Relaxed structures from a DFT study of the etch step (*Si)3Si• + Br2(g) → (*Si)3SiBr + Br(g) (the dangling bond taking Br from Br2) on Si(111), with one H on each top Si atom

They can include metastable forms, forms that only their symmetry keeps from distorting, and reference structures, such as a clean host or a free molecule. Many lattices were held, and may come from another functional. Learned potentials proposed many of the starting structures, and made any amorphous part.

A slab (2 Br, 17 H and 54 Si atoms, net moment 1 μB), relaxed in r2SCAN+rVV10 with the first 27 atoms held:
73
Lattice="11.531 0 0 -5.7655 9.9861 0 0 0 27.5" pbc="T T F"
H 1.922 1.11 6
H 5.765 1.11 6
H 9.609 1.11 6
H 0 4.438 6
H 3.844 4.438 6
H 7.687 4.438 6
H -1.922 7.767 6
H 1.922 7.767 6
H 5.766 7.767 6
Si 1.922 1.11 7.496
Si 5.765 1.11 7.496
Si 9.609 1.11 7.496
Si 0 4.438 7.496
Si 3.844 4.438 7.496
Si 7.687 4.438 7.496
Si -1.922 7.767 7.496
Si 1.922 7.767 7.496
Si 5.766 7.767 7.496
Si 0 0 8.28
Si 3.844 0 8.28
Si 7.687 0 8.28
Si -1.922 3.329 8.28
Si 1.922 3.329 8.28
Si 5.766 3.329 8.28
Si -3.844 6.657 8.28
Si 0 6.657 8.28
Si 3.844 6.657 8.28
Si 0 0 10.628
Si 7.688 0.003 10.629
Si 1.921 3.324 10.628
Si 5.768 3.327 10.631
Si 9.607 3.326 10.629
Si -3.842 6.659 10.627
Si -0.006 6.66 10.622
Si 3.847 6.661 10.627
Si -1.923 9.985 10.628
Si -0.001 2.218 11.416
Si 3.845 2.219 11.415
Si 7.688 2.219 11.428
Si -1.921 5.545 11.409
Si 1.922 5.548 11.393
Si 5.767 5.547 11.412
Si -3.845 8.877 11.417
Si 0.001 8.876 11.406
Si 3.844 8.878 11.416
Si 1.896 5.562 13.743
Si -0.002 2.216 13.767
Si 3.845 2.192 13.771
Si 7.684 2.22 13.782
Si -1.923 5.548 13.754
Si 5.788 5.559 13.767
Si -3.843 8.874 13.767
Si -0.002 8.875 13.75
Si 3.844 8.879 13.767
Si 3.84 4.441 14.439
Si 1.914 1.105 14.539
Si 5.773 1.094 14.543
Si 9.608 1.11 14.536
Si -0.006 4.434 14.527
Si 7.7 4.439 14.545
Si -1.918 7.764 14.523
Si 1.921 7.774 14.525
Si 5.764 7.774 14.538
H 1.919 1.103 16.032
H 5.755 1.054 16.03
H 9.616 1.105 16.03
H -0.002 4.45 16.02
H 7.72 4.473 16.034
H -1.91 7.762 16.017
H 1.907 7.764 16.018
H 5.769 7.771 16.031
Br 3.66 4.564 16.709
Br 5.842 3.216 18.113

A slab (2 Br, 17 H and 54 Si atoms, net moment 1 μB), relaxed in r2SCAN+rVV10 with the first 27 atoms held:
73
Lattice="11.531 0 0 -5.7655 9.9861 0 0 0 27.5" pbc="T T F"
H 1.922 1.11 6
H 5.765 1.11 6
H 9.609 1.11 6
H 0 4.438 6
H 3.844 4.438 6
H 7.687 4.438 6
H -1.922 7.767 6
H 1.922 7.767 6
H 5.766 7.767 6
Si 1.922 1.11 7.496
Si 5.765 1.11 7.496
Si 9.609 1.11 7.496
Si 0 4.438 7.496
Si 3.844 4.438 7.496
Si 7.687 4.438 7.496
Si -1.922 7.767 7.496
Si 1.922 7.767 7.496
Si 5.766 7.767 7.496
Si 0 0 8.28
Si 3.844 0 8.28
Si 7.687 0 8.28
Si -1.922 3.329 8.28
Si 1.922 3.329 8.28
Si 5.766 3.329 8.28
Si -3.844 6.657 8.28
Si 0 6.657 8.28
Si 3.844 6.657 8.28
Si 0 0 10.628
Si 7.688 0.003 10.629
Si 1.92 3.325 10.628
Si 5.768 3.327 10.631
Si 9.607 3.327 10.629
Si -3.842 6.659 10.627
Si -0.005 6.66 10.622
Si 3.847 6.66 10.628
Si -1.923 9.984 10.627
Si -0.001 2.218 11.417
Si 3.845 2.219 11.414
Si 7.688 2.219 11.428
Si -1.921 5.547 11.408
Si 1.922 5.548 11.394
Si 5.767 5.547 11.414
Si -3.845 8.877 11.417
Si 0.001 8.876 11.406
Si 3.844 8.878 11.416
Si 1.893 5.563 13.743
Si -0.004 8.877 13.75
Si -0.003 2.216 13.768
Si 3.844 2.193 13.77
Si 7.685 2.221 13.782
Si -1.925 5.55 13.753
Si 5.787 5.559 13.769
Si -3.843 8.875 13.768
Si 3.843 8.88 13.766
Si 3.838 4.441 14.436
Si 1.913 1.106 14.539
Si 5.772 1.096 14.541
Si 9.608 1.11 14.537
Si -0.009 4.435 14.526
Si 7.7 4.44 14.545
Si -1.918 7.765 14.523
Si 1.919 7.775 14.524
Si 5.763 7.775 14.538
H 1.92 1.103 16.032
H 5.754 1.054 16.029
H 9.616 1.104 16.031
H -0.006 4.451 16.019
H 7.722 4.472 16.034
H -1.91 7.762 16.017
H 1.905 7.766 16.017
H 5.768 7.773 16.031
Br 3.651 4.558 16.706
Br 5.834 3.257 18.145

A slab (2 Br, 17 H and 54 Si atoms, net moment 1 μB), relaxed in r2SCAN+rVV10 with the first 27 atoms held:
73
Lattice="11.531 0 0 -5.7655 9.9861 0 0 0 27.5" pbc="T T F"
H 1.922 1.11 6
H 5.765 1.11 6
H 9.609 1.11 6
H 0 4.438 6
H 3.844 4.438 6
H 7.687 4.438 6
H -1.922 7.767 6
H 1.922 7.767 6
H 5.766 7.767 6
Si 1.922 1.11 7.496
Si 5.765 1.11 7.496
Si 9.609 1.11 7.496
Si 0 4.438 7.496
Si 3.844 4.438 7.496
Si 7.687 4.438 7.496
Si -1.922 7.767 7.496
Si 1.922 7.767 7.496
Si 5.766 7.767 7.496
Si 0 0 8.28
Si 3.844 0 8.28
Si 7.687 0 8.28
Si -1.922 3.329 8.28
Si 1.922 3.329 8.28
Si 5.766 3.329 8.28
Si -3.844 6.657 8.28
Si 0 6.657 8.28
Si 3.844 6.657 8.28
Si 0 0 10.628
Si 3.841 0.001 10.62
Si 7.691 0.001 10.63
Si -1.922 3.328 10.629
Si 1.923 3.327 10.63
Si 5.765 3.332 10.633
Si -0.005 6.655 10.624
Si 3.844 6.655 10.633
Si 7.687 6.657 10.625
Si 0.001 2.219 11.414
Si 3.846 2.215 11.412
Si 7.687 2.22 11.416
Si -1.925 5.547 11.414
Si 1.917 5.548 11.408
Si 5.769 5.551 11.426
Si -3.841 8.876 11.404
Si -0.001 8.876 11.398
Si 3.846 8.874 11.421
Si -3.843 8.88 13.748
Si -0.021 8.889 13.747
Si 0.003 2.22 13.765
Si 3.844 2.215 13.765
Si 7.69 2.221 13.767
Si -1.923 5.545 13.764
Si 1.92 5.535 13.762
Si 5.769 5.55 13.785
Si 3.86 8.881 13.779
Si 1.923 1.107 14.525
Si 5.768 1.113 14.529
Si 9.612 1.115 14.533
Si -0.002 4.437 14.531
Si 3.846 4.431 14.467
Si 7.691 4.437 14.538
Si -1.927 7.766 14.52
Si 1.911 7.771 14.466
Si 5.784 7.771 14.541
H 1.922 1.096 16.019
H 5.768 1.096 16.023
H 9.613 1.117 16.027
H 0.001 4.44 16.026
H 7.704 4.433 16.032
H -1.922 7.778 16.014
H 1.817 7.824 15.991
H 5.838 7.801 16.031
Br 3.163 6.64 17.211
Br 4.684 5.362 18.458
